Relaxed structures: Pbca PdS2(001) on Pm-3m CsCl(110)

3 cells of PdS2(001) on 4 of CsCl(110), with [010] along [1-10]; the film is strained by +4.1% and −0.4% in the plane and −4.2% along its normal. The learned potential PET-MAD placed the film on the substrate, for up to three pairs of terminations. DFT then relaxed up to 6 Å on each side of the interface, with the rest of the substrate held and the rest of the film rigid, and the same atoms of each slab alone.

The interface (28 Cl, 28 Cs, 36 Pd and 72 S atoms), relaxed in r2SCAN+rVV10:
164
Lattice="0 5.7877 0 -16.3699 0 0 0 0 53.76" pbc="T T F"
Cs -16.366 -0.001 6.978
Cs -12.274 -0.001 6.978
Cs -8.181 -0.001 6.978
Cs -4.089 -0.001 6.978
Cl -14.323 2.89 6.999
Cl -10.231 2.89 6.999
Cl -6.138 2.89 6.999
Cl -2.046 2.89 6.999
Cl -14.326 0.001 9.845
Cl -10.234 0.001 9.845
Cl -6.141 0.001 9.845
Cl -2.049 0.001 9.845
Cs -16.362 2.9 9.866
Cs -12.27 2.9 9.866
Cs -8.177 2.9 9.866
Cs -4.085 2.9 9.866
Cs -12.277 0 12.777
Cs -8.185 0 12.777
Cs -4.092 0 12.777
Cs 0 0 12.777
Cl -14.324 2.894 12.777
Cl -10.231 2.894 12.777
Cl -6.139 2.894 12.777
Cl -2.046 2.894 12.777
Cl -14.324 0 15.671
Cl -10.231 0 15.671
Cl -6.139 0 15.671
Cl -2.046 0 15.671
Cs -12.277 2.894 15.671
Cs -8.185 2.894 15.671
Cs -4.092 2.894 15.671
Cs 0 2.894 15.671
Cs -12.277 0 18.565
Cs -8.185 0 18.565
Cs -4.092 0 18.565
Cs 0 0 18.565
Cl -14.324 2.894 18.565
Cl -10.231 2.894 18.565
Cl -6.139 2.894 18.565
Cl -2.046 2.894 18.565
Cl -14.317 0.044 21.5
Cl -10.235 0.008 21.518
Cl -2.037 0.002 21.454
Cs -16.357 2.928 21.492
Cs -12.274 2.93 21.515
Cs -8.196 2.869 21.485
Cs -4.091 2.864 21.462
Cl -6.141 5.752 21.458
Cs -4.08 5.709 24.25
Cs -0.023 0.082 24.308
Cl -6.126 2.775 24.328
Cs -12.3 0.093 24.446
Cl -10.215 2.911 24.372
Cl -2.054 2.893 24.388
Cl -14.331 3.03 24.41
Cs -8.138 5.716 24.371
S -14.919 1.248 27.508
S -9.468 1.265 27.516
S -4.014 1.278 27.521
S -11.051 4.172 27.476
S -5.599 4.192 27.488
S -0.123 4.156 27.482
Pd -11.612 1.932 28.103
Pd -6.162 1.948 28.1
Pd -0.696 1.925 28.089
Pd -14.356 4.816 28.127
Pd -8.909 4.83 28.136
Pd -3.448 4.833 28.128
S -13.775 2.579 28.659
S -8.32 2.595 28.666
S -2.855 2.598 28.662
S -12.188 5.485 28.679
S -6.737 5.505 28.681
S -1.272 5.481 28.656
S -11.044 2.594 31.157
S -5.587 2.595 31.158
S -0.131 2.595 31.158
S -14.911 5.488 31.157
S -9.453 5.488 31.156
S -3.996 5.488 31.156
Pd -14.342 1.941 31.742
Pd -8.884 1.941 31.74
Pd -3.428 1.941 31.742
Pd -11.613 4.835 31.74
Pd -6.155 4.835 31.741
Pd -0.699 4.835 31.742
S -12.186 1.286 32.332
S -6.73 1.286 32.332
S -1.273 1.286 32.332
S -13.767 4.181 32.33
S -8.31 4.181 32.33
S -2.853 4.181 32.33
S -14.918 1.29 34.783
S -9.461 1.29 34.783
S -4.004 1.29 34.783
S -11.037 4.181 34.783
S -5.58 4.181 34.783
S -0.124 4.181 34.783
Pd -11.614 1.94 35.364
Pd -6.158 1.94 35.364
Pd -0.701 1.94 35.364
Pd -14.34 4.835 35.362
Pd -8.883 4.835 35.362
Pd -3.426 4.835 35.362
S -13.77 2.594 35.944
S -8.313 2.594 35.944
S -2.856 2.594 35.944
S -12.185 5.485 35.944
S -6.728 5.485 35.944
S -1.272 5.485 35.944
S -11.039 2.59 38.397
S -5.583 2.59 38.397
S -0.126 2.59 38.397
S -14.914 5.485 38.395
S -9.457 5.485 38.395
S -4.001 5.485 38.395
Pd -14.34 1.938 38.975
Pd -8.884 1.938 38.975
Pd -3.427 1.938 38.975
Pd -11.612 4.835 38.975
Pd -6.155 4.835 38.975
Pd -0.699 4.835 38.975
S -12.186 1.286 39.558
S -6.73 1.286 39.558
S -1.273 1.286 39.558
S -13.767 4.181 39.556
S -8.31 4.181 39.556
S -2.853 4.181 39.556
S -14.918 1.29 42.01
S -9.461 1.29 42.01
S -4.004 1.29 42.01
S -11.037 4.181 42.01
S -5.58 4.181 42.01
S -0.124 4.181 42.01
Pd -11.614 1.94 42.59
Pd -6.158 1.94 42.59
Pd -0.701 1.94 42.59
Pd -14.34 4.835 42.588
Pd -8.883 4.835 42.588
Pd -3.426 4.835 42.588
S -13.771 2.596 43.165
S -8.315 2.596 43.165
S -2.858 2.596 43.165
S -12.182 5.488 43.164
S -6.726 5.488 43.164
S -1.269 5.488 43.164
S -11.037 2.578 45.617
S -5.581 2.578 45.617
S -0.124 2.578 45.617
S -14.91 5.473 45.619
S -9.453 5.473 45.619
S -3.997 5.473 45.619
Pd -14.329 1.926 46.156
Pd -8.872 1.926 46.156
Pd -3.416 1.926 46.156
Pd -11.622 4.821 46.152
Pd -6.165 4.821 46.152
Pd -0.708 4.821 46.152
S -12.183 1.266 46.779
S -6.726 1.266 46.779
S -1.269 1.266 46.779
S -13.766 4.159 46.78
S -8.31 4.159 46.78
S -2.853 4.159 46.78

The strained slab of Pbca PdS2(001) alone (36 Pd and 72 S atoms), relaxed in r2SCAN+rVV10:
108
Lattice="0 5.7877 0 -16.3699 0 0 0 0 33.6" pbc="T T F"
S -14.914 1.272 7.156
S -9.457 1.271 7.155
S -4.001 1.271 7.157
S -11.035 4.165 7.155
S -5.579 4.165 7.156
S -0.122 4.165 7.156
Pd -11.598 1.935 7.787
Pd -6.141 1.935 7.788
Pd -0.685 1.935 7.787
Pd -14.351 4.829 7.788
Pd -8.894 4.828 7.788
Pd -3.438 4.829 7.789
S -13.769 2.59 8.327
S -8.313 2.589 8.327
S -2.856 2.59 8.328
S -12.18 5.484 8.326
S -6.723 5.484 8.327
S -1.266 5.484 8.327
S -11.041 2.599 10.793
S -5.585 2.599 10.793
S -0.128 2.599 10.793
S -14.909 5.493 10.791
S -9.452 5.493 10.791
S -3.995 5.493 10.791
Pd -14.339 1.945 11.373
Pd -8.882 1.946 11.373
Pd -3.426 1.945 11.373
Pd -11.611 4.839 11.372
Pd -6.154 4.839 11.372
Pd -0.697 4.839 11.372
S -12.184 1.29 11.961
S -6.728 1.29 11.961
S -1.271 1.29 11.961
S -13.765 4.185 11.959
S -8.308 4.185 11.959
S -2.852 4.185 11.959
S -14.916 1.294 14.412
S -9.459 1.294 14.412
S -4.003 1.294 14.412
S -11.035 4.185 14.412
S -5.579 4.185 14.412
S -0.122 4.185 14.412
Pd -11.613 1.944 14.993
Pd -6.156 1.944 14.993
Pd -0.699 1.944 14.993
Pd -14.338 4.839 14.991
Pd -8.881 4.839 14.991
Pd -3.425 4.839 14.991
S -13.768 2.598 15.573
S -8.311 2.598 15.573
S -2.854 2.598 15.573
S -12.183 5.489 15.572
S -6.726 5.489 15.572
S -1.27 5.489 15.572
S -11.037 2.594 18.026
S -5.581 2.594 18.026
S -0.124 2.594 18.026
S -14.912 5.489 18.024
S -9.455 5.489 18.024
S -3.999 5.489 18.024
Pd -14.339 1.942 18.604
Pd -8.882 1.942 18.604
Pd -3.425 1.942 18.604
Pd -11.61 4.839 18.604
Pd -6.153 4.839 18.604
Pd -0.697 4.839 18.604
S -12.184 1.29 19.187
S -6.728 1.29 19.187
S -1.271 1.29 19.187
S -13.765 4.185 19.185
S -8.308 4.185 19.185
S -2.852 4.185 19.185
S -14.916 1.294 21.639
S -9.459 1.294 21.639
S -4.003 1.294 21.639
S -11.035 4.185 21.639
S -5.579 4.185 21.639
S -0.122 4.185 21.639
Pd -11.613 1.944 22.22
Pd -6.156 1.944 22.22
Pd -0.699 1.944 22.22
Pd -14.338 4.839 22.217
Pd -8.881 4.839 22.217
Pd -3.425 4.839 22.217
S -13.769 2.6 22.794
S -8.313 2.6 22.794
S -2.856 2.6 22.794
S -12.181 5.492 22.793
S -6.724 5.492 22.793
S -1.267 5.492 22.793
S -11.036 2.583 25.246
S -5.579 2.583 25.246
S -0.122 2.583 25.246
S -14.908 5.477 25.248
S -9.452 5.477 25.248
S -3.995 5.477 25.248
Pd -14.327 1.93 25.785
Pd -8.87 1.93 25.785
Pd -3.414 1.93 25.785
Pd -11.62 4.825 25.781
Pd -6.163 4.825 25.781
Pd -0.707 4.825 25.781
S -12.181 1.27 26.408
S -6.724 1.27 26.408
S -1.268 1.27 26.408
S -13.764 4.163 26.409
S -8.308 4.163 26.409
S -2.851 4.163 26.409
